Relaxed structures: Fm-3m YH2(110) on Fd-3m Ge(100)

5 cells of YH2(110) on 6 of Ge(100), with [1-11] along [01-3]; the film is strained by +3.4% and −2.5% in the plane and −0.8% along its normal. The learned potential PET-MAD placed the film on the substrate, for up to three pairs of terminations. DFT then relaxed up to 6 Å on each side of the interface, with the rest of the substrate held and the rest of the film rigid, and the same atoms of each slab alone.

The interface (96 Ge, 82 H and 35 Y atoms), relaxed in r2SCAN+rVV10:
213
Lattice="4.0008 8.0016 0 -8.0016 8.0016 0 0 0 50.4" pbc="T T F"
H -1.188 2.007 7.6
H -5.189 6.008 7.6
H -2.807 6.016 7.595
H -1.188 6.008 7.6
H 1.194 6.017 7.595
H 2.812 6.008 7.6
H -6.807 10.017 7.595
H -5.189 10.009 7.6
H -2.807 10.017 7.595
H -1.188 10.009 7.6
H 1.194 10.017 7.595
H -2.807 14.018 7.595
Ge 0.005 2.009 8.54
Ge -3.996 6.01 8.54
Ge 0.005 6.01 8.54
Ge -3.996 10.011 8.54
Ge 0.005 10.011 8.54
Ge -3.996 14.011 8.54
Ge 0.003 0.008 9.917
Ge -3.997 4.009 9.917
Ge 0.003 4.009 9.917
Ge -3.997 8.01 9.917
Ge 0.003 8.01 9.917
Ge -3.997 12.011 9.917
Ge -1.997 4.005 11.326
Ge 2.004 4.005 11.326
Ge -5.998 8.006 11.326
Ge -1.997 8.006 11.326
Ge 2.004 8.006 11.326
Ge -1.997 12.007 11.326
Ge -2 2.005 12.747
Ge -6 6.005 12.747
Ge -2 6.005 12.747
Ge 2.001 6.005 12.747
Ge -6 10.006 12.747
Ge -1.999 10.006 12.747
Ge 0 2 14.164
Ge -4.001 6.001 14.164
Ge 0 6.001 14.164
Ge -4.001 10.002 14.164
Ge 0 10.002 14.164
Ge -4.001 14.003 14.164
Ge 0 0 15.578
Ge -4.001 4.001 15.578
Ge 0 4.001 15.578
Ge -4.001 8.002 15.578
Ge 0 8.002 15.578
Ge -4.001 12.002 15.578
Ge -2 4.001 16.993
Ge 2 4.001 16.993
Ge -6.001 8.002 16.993
Ge -2 8.002 16.993
Ge 2 8.002 16.993
Ge -2 12.002 16.993
Ge -2 2 18.407
Ge -6.001 6.001 18.407
Ge -2 6.001 18.407
Ge 2 6.001 18.407
Ge -6.001 10.002 18.407
Ge -2 10.002 18.407
Ge 0 2 19.822
Ge -4.001 6.001 19.822
Ge 0 6.001 19.822
Ge -4.001 10.002 19.822
Ge 0 10.002 19.822
Ge -4.001 14.003 19.822
Ge 0 0 21.236
Ge -4.001 4.001 21.236
Ge 0 4.001 21.236
Ge -4.001 8.002 21.236
Ge 0 8.002 21.236
Ge -4.001 12.002 21.236
Ge -2 4.001 22.651
Ge 2 4.001 22.651
Ge -6.001 8.002 22.651
Ge -2 8.002 22.651
Ge 2 8.002 22.651
Ge -2 12.002 22.651
Ge -2 2 24.066
Ge -6.001 6.001 24.066
Ge -2 6.001 24.066
Ge 2 6.001 24.066
Ge -6.001 10.002 24.066
Ge -2 10.002 24.066
Ge -4 9.879 25.448
Ge -4.003 14.125 25.447
Ge 0 2.1 25.488
Ge -4 5.899 25.487
Ge -0.018 6 25.521
Ge 0.017 10.001 25.521
Ge -4.003 12.003 26.612
Ge 0.01 0.141 26.916
Ge -4.012 7.856 26.914
Ge 0 8.001 26.934
Ge -3.906 3.961 27.041
Ge -0.1 4.04 27.04
Ge -2.103 11.941 28.116
Ge -5.905 12.059 28.114
Ge -6.003 7.993 28.377
Ge -2.012 7.953 28.35
Ge 2.012 8.048 28.353
Ge -2.003 4.003 28.733
Ge 2.791 5.99 29.411
Ge -2.797 10.005 29.407
Ge -5.42 10.188 29.548
Ge -2.592 13.8 29.567
Ge -1.775 6.317 30.197
Ge 1.775 9.692 30.198
Y -4.283 8.758 31.626
Y -3.719 15.272 31.619
H 0.192 3.643 31.687
H -4.192 4.375 31.686
Y 1.137 5.616 31.691
Y -1.142 10.407 31.688
Y -2.001 4.007 31.771
H 2.163 7.516 31.916
H -2.167 8.509 31.92
H -5.513 7.025 31.971
H -6.488 8.997 31.982
H -3.238 10.603 32.097
H -4.769 13.437 32.109
H -0.604 5.159 33.196
H 0.603 10.859 33.19
Y 0.842 2.384 33.402
Y -4.844 5.639 33.398
Y -1.607 7.143 33.449
Y 1.605 8.88 33.448
H -0.216 0.412 33.525
H -1.286 2.803 33.52
H 1.775 4.412 33.471
H -2.716 5.216 33.518
H 0.619 6.905 33.475
H -3.788 7.609 33.527
H -0.621 9.119 33.473
H -4.967 9.978 33.462
H -1.775 11.611 33.47
Y -3.999 12.018 33.494
H -3.033 14.055 33.458
H 0.201 3.588 35.289
Y -2.001 4.011 35.305
H -4.203 4.434 35.287
Y 1.174 5.601 35.314
H -1.024 6.039 35.332
H -5.405 6.823 35.263
H 2.182 7.632 35.254
H -2.183 8.391 35.254
Y -4.391 8.818 35.336
H -6.598 9.201 35.265
H 1.021 9.984 35.331
Y -1.177 10.423 35.313
H -3.373 10.8 35.289
H -4.63 13.228 35.29
Y -3.611 15.209 35.336
H -0.198 0.404 37.108
Y 0.799 2.411 37.108
H -1.403 2.818 37.109
H 1.797 4.418 37.109
H -2.598 5.205 37.108
Y -4.802 5.611 37.108
H 0.603 6.805 37.108
Y -1.601 7.212 37.108
H -3.804 7.619 37.109
Y 1.6 8.812 37.108
H -0.603 9.219 37.109
H -4.999 10.005 37.108
H -1.798 11.606 37.108
Y -4.002 12.013 37.108
H -3.004 14.02 37.109
H 0.213 3.585 38.927
Y -2 4.012 38.911
H -4.216 4.441 38.924
Y 1.2 5.612 38.911
H -1.015 6.042 38.924
H -5.388 6.786 38.927
H 2.186 7.642 38.924
H -2.188 8.386 38.927
Y -4.401 8.813 38.911
H -6.616 9.242 38.924
H 1.013 9.986 38.927
Y -1.2 10.413 38.911
H -3.416 10.843 38.924
H -4.588 13.187 38.927
Y -3.601 15.214 38.911
H -0.21 0.431 40.739
H -1.393 2.797 40.738
H 1.808 4.397 40.738
H -2.611 5.232 40.739
H 0.59 6.832 40.739
H -3.794 7.598 40.738
H -0.593 9.198 40.738
H -5.011 10.033 40.739
H -1.811 11.633 40.739
H -2.993 13.999 40.738
Y 0.801 2.412 40.796
Y -4.8 5.613 40.796
Y -1.6 7.213 40.796
Y 1.601 8.814 40.796
Y -4 12.014 40.796
Y -1.995 4.015 42.372
Y 1.206 5.615 42.372
Y -4.396 8.816 42.372
Y -1.195 10.416 42.372
Y -3.595 15.217 42.372
H 0.173 3.68 42.707
H -4.166 4.358 42.715
H -0.966 5.958 42.715
H -5.428 6.88 42.707
H 2.235 7.558 42.715
H -2.228 8.481 42.707
H -6.567 9.159 42.715
H 0.973 10.081 42.707
H -3.366 10.759 42.715
H -4.628 13.281 42.707

The strained slab of Fm-3m YH2(110) alone (70 H and 35 Y atoms), relaxed in r2SCAN+rVV10:
105
Lattice="4.0008 8.0016 0 -8.0016 8.0016 0 0 0 25.6" pbc="T T F"
H 0.181 3.654 7.237
H -4.175 4.367 7.235
H -0.974 5.967 7.235
H -5.42 6.855 7.237
H 2.226 7.568 7.235
H -2.22 8.455 7.237
H -6.575 9.168 7.235
H 0.981 10.056 7.237
H -3.375 10.768 7.235
H -4.62 13.256 7.237
Y -1.998 4.01 7.528
Y 1.203 5.611 7.528
Y -4.398 8.811 7.528
Y -1.197 10.412 7.528
Y -3.598 15.213 7.528
Y 0.802 2.409 9.132
Y -4.799 5.61 9.132
Y -1.598 7.21 9.132
Y 1.602 8.81 9.132
Y -3.999 12.011 9.132
H -0.209 0.429 9.156
H -1.387 2.789 9.156
H 1.813 4.39 9.156
H -2.61 5.23 9.156
H 0.591 6.83 9.156
H -3.788 7.59 9.156
H -0.587 9.191 9.156
H -5.01 10.031 9.156
H -1.81 11.631 9.156
H -2.988 13.992 9.156
H 0.211 3.584 10.986
Y -1.999 4.008 10.987
H -4.21 4.434 10.986
Y 1.201 5.609 10.987
H -1.009 6.034 10.986
H -5.39 6.785 10.986
H 2.191 7.634 10.986
H -2.19 8.385 10.986
Y -4.4 8.809 10.987
H -6.61 9.235 10.986
H 1.011 9.985 10.986
Y -1.199 10.41 10.987
H -3.41 10.835 10.986
H -4.59 13.186 10.986
Y -3.6 15.211 10.987
H -0.196 0.4 12.802
Y 0.801 2.407 12.802
H -1.402 2.815 12.803
H 1.799 4.415 12.803
H -2.597 5.201 12.802
Y -4.8 5.608 12.802
H 0.604 6.801 12.802
Y -1.599 7.208 12.802
H -3.802 7.616 12.803
Y 1.601 8.809 12.802
H -0.602 9.216 12.803
H -4.997 10.002 12.802
H -1.796 11.602 12.802
Y -4 12.009 12.802
H -3.002 14.017 12.803
H 0.215 3.582 14.621
Y -1.999 4.008 14.605
H -4.214 4.438 14.618
Y 1.202 5.609 14.605
H -1.014 6.038 14.618
H -5.387 6.783 14.621
H 2.187 7.639 14.618
H -2.186 8.383 14.621
Y -4.399 8.809 14.605
H -6.615 9.239 14.618
H 1.015 9.983 14.621
Y -1.199 10.409 14.605
H -3.414 10.839 14.618
H -4.586 13.184 14.621
Y -3.599 15.21 14.605
H -0.209 0.428 16.433
H -1.391 2.794 16.432
H 1.809 4.394 16.432
H -2.609 5.229 16.433
H 0.591 6.829 16.433
H -3.792 7.595 16.432
H -0.591 9.195 16.432
H -5.01 10.03 16.433
H -1.809 11.63 16.433
H -2.992 13.996 16.432
Y 0.803 2.409 16.49
Y -4.799 5.609 16.49
Y -1.598 7.21 16.49
Y 1.603 8.81 16.49
Y -3.999 12.011 16.49
Y -1.994 4.011 18.066
Y 1.207 5.612 18.066
Y -4.394 8.812 18.066
Y -1.193 10.413 18.066
Y -3.594 15.214 18.066
H 0.175 3.676 18.401
H -4.165 4.354 18.409
H -0.964 5.955 18.409
H -5.427 6.877 18.401
H 2.237 7.555 18.409
H -2.226 8.477 18.401
H -6.565 9.155 18.409
H 0.975 10.078 18.401
H -3.365 10.756 18.409
H -4.626 13.278 18.401
